Relaxed structures from a DFT study of the aqueous oxidation of the In-As bond of InCl2(H2O)-AsH2 (a cluster model of InAs) by Br2; 3 further explicit waters

They can include metastable forms and fragments. Learned potentials proposed many of the starting structures.

The reactants' complex (1 As, 2 Br, 2 Cl, 10 H, 1 In and 4 O atoms, singlet), relaxed in B3LYP-D4 in a continuum of water:
20
pbc="F F F"
O 0.645 -0.682 0.307
In -1.254 0.09 1.221
Cl -1.383 -1.615 2.965
Cl -2.808 -0.783 -0.496
As -0.948 2.619 1.703
Br 4.684 0.552 2.922
Br 2.756 -0.055 1.671
O 1.028 0.566 -1.952
O -1.426 1.783 -2.076
O 0.653 -3.304 -0.025
H 0.816 -0.249 -0.594
H 0.655 -1.678 0.172
H -2.153 2.968 0.831
H 0.02 2.735 0.527
H 0.158 1.02 -2.088
H 1.134 -0.021 -2.717
H -1.375 2.378 -1.308
H -1.993 1.053 -1.763
H -0.263 -3.627 -0.042
H 1.052 -3.746 0.742

The products' complex (1 As, 2 Br, 2 Cl, 10 H, 1 In and 4 O atoms, singlet), relaxed in B3LYP-D4 in a continuum of water:
20
pbc="F F F"
O -1.301 -1.244 0.87
In -0.425 0.416 -3.254
Cl -1.785 1.617 -4.846
Cl -1.835 -1.352 -2.362
As 2.316 -1.345 -0.192
Br 0.291 2.018 -1.403
Br 1.584 -0.6 -4.44
O -1.481 1.411 1.616
O 1.13 1.088 2.493
O 1.18 -1.215 1.359
H -1.462 -1.279 -0.093
H -1.506 -0.315 1.132
H 1.133 -1.563 -1.123
H 2.51 -2.842 0.018
H -2.189 1.77 2.174
H -1.504 1.939 0.8
H 1.703 1.751 2.076
H 1.26 -0.293 1.804
H 0.21 1.341 2.243
H 0.169 -1.304 1.125

An intermediate (1 As, 2 Br, 2 Cl, 10 H, 1 In and 4 O atoms, singlet), relaxed in B3LYP-D4 in a continuum of water:
20
pbc="F F F"
O -1.365 2.534 2.15
In 0.455 1.107 -0.989
Cl 1.277 3.063 0.274
Cl -1.44 2.114 -2.198
As -0.222 -1.597 -2.199
Br 2.174 0.956 -2.974
Br -1.973 -2.968 -1.268
O -0.992 0.399 0.571
O 0.28 -1.705 1.77
O 1.91 -0.273 0.15
H -0.621 3.029 1.759
H -2.154 3.052 1.923
H 0.842 -2.678 -2.215
H -0.646 -1.751 -3.646
H -1.219 1.13 1.21
H -0.653 -0.36 1.104
H 0.454 -1.72 2.724
H 0.001 -2.606 1.539
H 2.454 -0.822 -0.439
H 1.436 -0.902 0.753

An intermediate (1 As, 2 Br, 2 Cl, 10 H, 1 In and 4 O atoms, singlet), relaxed in B3LYP-D4 in a continuum of water:
20
pbc="F F F"
O -1.107 0.959 0.518
In 0.106 -0.921 0.921
Cl -1.211 -1.179 2.971
Cl 1.505 -2.939 1.025
As 2.183 0.682 2.106
Br -0.316 2.27 -2.347
Br 1.806 3.037 2.122
O -2.166 -0.479 -2.527
O -1.411 -1.845 -0.414
O 1.176 -0.334 -1.009
H -0.873 1.465 -0.302
H -1.105 1.604 1.245
H 3.548 0.703 1.46
H 2.594 0.533 3.551
H -1.688 0.382 -2.555
H -3.106 -0.242 -2.469
H -1.16 -2.721 -0.751
H -1.695 -1.305 -1.22
H 2.116 -0.135 -0.86
H 0.806 0.465 -1.465

An intermediate (1 As, 2 Br, 2 Cl, 10 H, 1 In and 4 O atoms, singlet), relaxed in B3LYP-D4 in a continuum of water:
20
pbc="F F F"
O 0.609 2.24 0.548
In 0.718 0.013 0.885
Cl 0.766 0.258 3.312
Cl 3.106 -0.208 0.406
As 0.132 -2.817 0.945
Br 1.898 -3.668 2.458
Br -2.156 -2.334 -0.915
O 0.298 -0.183 -1.344
O -1.57 0.262 0.961
O -0.152 2.41 -2.033
H 1.424 2.725 0.76
H 0.377 2.465 -0.392
H -0.973 -3.502 1.699
H 0.441 -3.823 -0.128
H -0.468 -0.778 -1.511
H 0.063 0.697 -1.737
H -2.013 -0.427 0.411
H -1.857 1.116 0.592
H -1.052 2.729 -2.209
H 0.409 2.826 -2.707
